Relaxed surfaces of CsCa2Nb3O10 (P21/c)

Miller indices refer to the conventional cell with roughly a = 15.2 Å, b = 5.5 Å, c = 5.5 Å, beta = 90.3°. A slab's termination, or an adsorbate's site, needn't be the most stable one. Unless it was free, the lattice is the bulk crystal's, which may come from another functional.

A (110) slab (12 Ca, 6 Cs, 18 Nb and 60 O atoms), relaxed in r2SCAN with the first 58 atoms held:
96
Lattice="5.4751 0 0 0.1238 16.2714 0 0 0 34.0214" pbc="T T F"
O 0.051 1.959 12.784
O 1.603 15.643 12.92
Cs 2.799 3.587 13.119
O 1.383 7.894 13.057
Nb 2.861 11.722 13.119
O 4.34 15.551 13.181
O 4.12 7.802 13.318
O 0.073 5.214 13.455
Ca 0.3 13.778 13.852
O 1.168 11.058 13.975
O 2.731 13.362 14.138
Nb 0.1 6.789 14.242
Nb 2.885 15.755 14.537
O 3.905 10.836 14.599
O 2.789 1.202 14.918
Ca 2.685 8.755 14.956
O 1.714 6.584 15.414
O 0.254 8.898 15.44
O 1.271 15.175 15.575
Cs 0.062 2.677 15.683
Nb 0.124 10.813 15.683
O 4.451 6.45 15.791
O 5.469 12.728 15.926
O 4.009 15.042 15.952
O 2.81 4.152 16.448
Ca 3.037 12.87 16.41
Nb 2.837 5.871 16.829
O 1.818 10.789 16.767
Nb 0.148 14.837 17.124
O 2.991 8.263 17.229
O 4.555 10.567 17.391
Ca 5.423 7.847 17.515
O 0.051 0.14 17.912
O 1.603 13.824 18.048
Cs 2.799 1.767 18.247
O 1.383 6.075 18.185
Nb 2.861 9.903 18.247
O 4.34 13.731 18.309
O 4.12 5.982 18.446
O 0.073 3.395 18.583
Ca 0.3 11.959 18.98
O 1.168 9.238 19.103
O 2.731 11.543 19.266
Nb 0.1 4.969 19.37
O 3.905 9.017 19.727
Nb 2.885 13.935 19.665
O 2.912 15.654 20.046
Ca 2.685 6.935 20.084
O 1.714 4.764 20.542
O 0.254 7.078 20.568
O 1.271 13.356 20.703
Cs 0.062 0.857 20.811
Nb 0.124 8.993 20.811
O 4.451 4.63 20.919
O 5.469 10.908 21.054
O 4.009 13.222 21.08
Ca 3.037 11.051 21.538
O 2.81 2.332 21.576
O 0.378 7.869 8.026
O 3.891 9.889 8.402
Nb 5.359 9.133 9.117
O 0.473 11.231 9.666
O 3.828 13.118 9.764
Cs 5.459 5.483 9.876
Ca 2.708 10.972 9.92
O 1.598 8.88 10.504
O 4.472 8.277 10.626
Nb 5.452 12.875 10.556
O 0.602 14.652 10.617
O 4.049 0.449 10.788
O 2.66 6.171 11.104
Ca 2.846 14.747 11.147
Nb 2.787 7.861 11.612
O 1.859 12.504 11.663
Nb 5.336 0.342 12.053
O 3.25 10.158 12.089
O 4.639 12.513 12.257
Ca 5.476 9.582 12.439
Nb 2.719 4.06 21.942
O 1.938 8.939 21.853
Nb 5.567 12.921 22.287
O 4.616 8.67 22.419
Ca 0.101 6.072 22.652
O 3.262 6.347 22.757
O 0.153 14.487 23.108
O 1.457 4.265 23.231
O 1.606 11.889 23.163
Nb 2.743 8.095 23.373
O 4.347 11.784 23.405
Cs 2.9 15.481 23.887
O 1.129 7.671 24.102
Ca 5.523 9.898 24.177
O 3.314 9.476 24.566
Nb 2.654 11.64 24.804
O 3.003 13.152 25.6
O 1.279 10.92 25.715
